Relaxed structures: Fd-3m Si(111) on P4/nmm BaHBr(001)

5 cells of Si(111) on 3 of BaHBr(001), with [1-21] along [110]; the film is strained by −0.2% and −4.0% in the plane and +1.1% along its normal. The learned potential PET-MAD placed the film on the substrate, for up to three pairs of terminations. DFT then relaxed up to 6 Å on each side of the interface, with the rest of the substrate held and the rest of the film rigid, and the same atoms of each slab alone.

The interface (Ba18Br18H23Si80), relaxed in r2SCAN+rVV10:
139
Lattice="4.5178 4.5178 0 -9.0355 4.5178 0 0 0 60.48" pbc="T T F"
Br -6.777 4.52 6.872
Br -2.26 4.52 6.872
Br 2.258 4.52 6.872
Ba -4.517 2.261 8.045
Ba 0 2.261 8.045
Ba -4.517 6.778 8.045
H 0 0 9.456
H -2.264 2.257 9.457
H 2.254 2.257 9.457
H -4.518 4.518 9.456
H 0 4.518 9.456
H -2.264 6.775 9.457
Ba -6.781 4.521 10.874
Ba -2.264 4.521 10.874
Ba 2.254 4.521 10.874
Br -4.518 2.259 11.96
Br 0 2.259 11.96
Br -4.518 6.777 11.96
Br -6.777 4.518 14.25
Br -2.259 4.518 14.25
Br 2.259 4.518 14.25
Ba -4.518 2.259 15.347
Ba 0 2.259 15.347
Ba -4.518 6.777 15.347
H 0 0 16.774
H -2.259 2.259 16.774
H 2.259 2.259 16.774
H -4.518 4.518 16.774
H 0 4.518 16.774
H -2.259 6.777 16.774
Ba -6.777 4.518 18.202
Ba -2.259 4.518 18.202
Ba 2.259 4.518 18.202
Br -4.518 2.259 19.298
Br 0 2.259 19.298
Br -4.518 6.777 19.298
Br -6.777 4.518 21.589
Br -2.259 4.518 21.589
Br 2.259 4.518 21.589
Ba 0.025 2.232 22.638
Ba -4.545 6.801 22.638
Ba -0.002 6.775 22.75
H -2.117 2.249 24.115
H 0.005 4.37 24.117
H -4.527 4.659 24.115
H -2.406 6.781 24.118
H -6.779 6.773 24.209
H -4.519 9.032 24.209
Ba -2.262 4.513 25.513
Ba -6.732 4.469 25.58
Ba 2.212 4.562 25.58
Br -0.001 6.774 26.086
Br 0.178 2.064 26.971
Br -4.71 6.951 26.971
Si -5.907 3.595 28.931
Si -2.284 4.484 28.938
Si 1.345 5.38 28.927
Si 0.351 1.8 29.432
Si -4.967 7.118 29.433
Si -0.745 6.013 29.832
Si -1.805 2.437 29.975
Si 1.939 3.393 29.985
Si -7.886 4.183 29.987
Si -4.325 4.955 29.974
Si -0.764 6.009 32.208
Si -1.688 2.396 32.317
Si 1.939 3.279 32.34
Si -8.012 4.197 32.341
Si -4.377 5.088 32.316
Si -3.776 2.995 33.142
Si -0.158 3.937 33.124
Si 3.457 4.83 33.147
Si -6.458 5.711 33.147
Si -2.832 6.614 33.123
Si -3.763 3.014 35.486
Si -0.149 3.917 35.486
Si 3.465 4.821 35.486
Si -6.474 5.724 35.486
Si -2.86 6.628 35.486
Si 0.472 1.826 36.307
Si -5.853 3.633 36.307
Si -2.239 4.537 36.307
Si 1.375 5.44 36.307
Si -4.949 7.247 36.307
Si 0.454 1.809 38.657
Si -5.871 3.616 38.657
Si -2.257 4.52 38.657
Si 1.357 5.423 38.657
Si -4.968 7.23 38.657
Si -1.636 2.429 39.479
Si 1.978 3.332 39.479
Si -7.961 4.236 39.479
Si -4.347 5.139 39.479
Si -0.733 6.043 39.479
Si -1.655 2.411 41.829
Si 1.959 3.315 41.829
Si -7.98 4.218 41.829
Si -4.365 5.122 41.829
Si -0.751 6.026 41.829
Si -3.745 3.031 42.65
Si -0.131 3.934 42.65
Si 3.484 4.838 42.65
Si -6.455 5.742 42.65
Si -2.841 6.645 42.65
Si -3.763 3.014 45
Si -0.149 3.917 45
Si 3.465 4.821 45
Si -6.474 5.724 45
Si -2.86 6.628 45
Si 0.472 1.826 45.822
Si -5.853 3.633 45.822
Si -2.239 4.537 45.822
Si 1.375 5.44 45.822
Si -4.949 7.247 45.822
Si 0.476 1.833 48.165
Si -5.849 3.64 48.165
Si -2.235 4.543 48.165
Si 1.379 5.447 48.165
Si -4.946 7.254 48.165
Si -1.613 2.457 48.981
Si 2.001 3.36 48.981
Si -7.938 4.264 48.981
Si -4.323 5.167 48.981
Si -0.709 6.071 48.981
Si -1.622 2.459 51.326
Si 1.992 3.362 51.326
Si -7.947 4.266 51.326
Si -4.332 5.169 51.326
Si -0.718 6.073 51.326
Si -3.709 3.082 52.117
Si -0.095 3.985 52.117
Si 3.519 4.889 52.117
Si -6.42 5.793 52.117
Si -2.806 6.696 52.117
H -3.703 3.091 53.611
H -0.088 3.994 53.611
H 3.526 4.898 53.611
H -6.413 5.801 53.611
H -2.799 6.705 53.611

The strained slab of Fd-3m Si(111) alone (H5Si80), relaxed in r2SCAN+rVV10:
85
Lattice="4.5178 4.5178 0 -9.0355 4.5178 0 0 0 38.4" pbc="T T F"
Si -2.346 4.481 6.669
Si -4.984 7.118 6.669
Si 0.404 1.754 7.71
Si -5.867 3.599 7.7
Si 1.323 5.352 7.706
Si -1.734 2.578 7.91
Si 2.147 3.217 7.906
Si -4.258 5.208 7.861
Si -0.91 5.865 7.876
Si -3.603 8.559 7.873
Si -4.368 5.106 10.233
Si -1.664 2.402 10.295
Si 1.962 3.294 10.291
Si -7.986 4.199 10.275
Si -0.76 6.01 10.277
Si -3.763 3.029 11.095
Si -0.129 3.924 11.105
Si 3.482 4.829 11.105
Si -6.447 5.713 11.093
Si -2.852 6.625 11.109
Si -3.757 3.012 13.454
Si -0.143 3.915 13.454
Si 3.471 4.819 13.454
Si -6.468 5.722 13.454
Si -2.854 6.626 13.454
Si 0.477 1.824 14.275
Si -5.847 3.631 14.275
Si -2.233 4.535 14.275
Si 1.381 5.439 14.275
Si -4.944 7.246 14.275
Si 0.459 1.807 16.625
Si -5.866 3.614 16.625
Si -2.252 4.518 16.625
Si 1.363 5.421 16.625
Si -4.962 7.228 16.625
Si -1.631 2.427 17.446
Si 1.983 3.33 17.446
Si -7.956 4.234 17.446
Si -4.341 5.137 17.446
Si -0.727 6.041 17.446
Si -1.649 2.409 19.796
Si 1.965 3.313 19.796
Si -7.974 4.216 19.796
Si -4.36 5.12 19.796
Si -0.746 6.024 19.796
Si -3.739 3.029 20.618
Si -0.125 3.933 20.618
Si 3.489 4.836 20.618
Si -6.45 5.74 20.618
Si -2.836 6.643 20.618
Si -3.757 3.012 22.968
Si -0.143 3.915 22.968
Si 3.471 4.819 22.968
Si -6.468 5.722 22.968
Si -2.854 6.626 22.968
Si 0.477 1.824 23.789
Si -5.847 3.631 23.789
Si -2.233 4.535 23.789
Si 1.381 5.439 23.789
Si -4.944 7.246 23.789
Si 0.482 1.831 26.133
Si -5.843 3.638 26.133
Si -2.229 4.541 26.133
Si 1.385 5.445 26.133
Si -4.94 7.252 26.133
Si -1.607 2.455 26.949
Si 2.007 3.358 26.949
Si -7.932 4.262 26.949
Si -4.318 5.165 26.949
Si -0.704 6.069 26.949
Si -1.616 2.457 29.294
Si 1.998 3.36 29.294
Si -7.941 4.264 29.294
Si -4.327 5.167 29.294
Si -0.713 6.071 29.294
Si -3.704 3.08 30.085
Si -0.089 3.983 30.085
Si 3.525 4.887 30.085
Si -6.414 5.791 30.085
Si -2.8 6.694 30.085
H -3.697 3.089 31.578
H -0.083 3.993 31.578
H 3.532 4.896 31.578
H -6.407 5.8 31.578
H -2.793 6.703 31.578
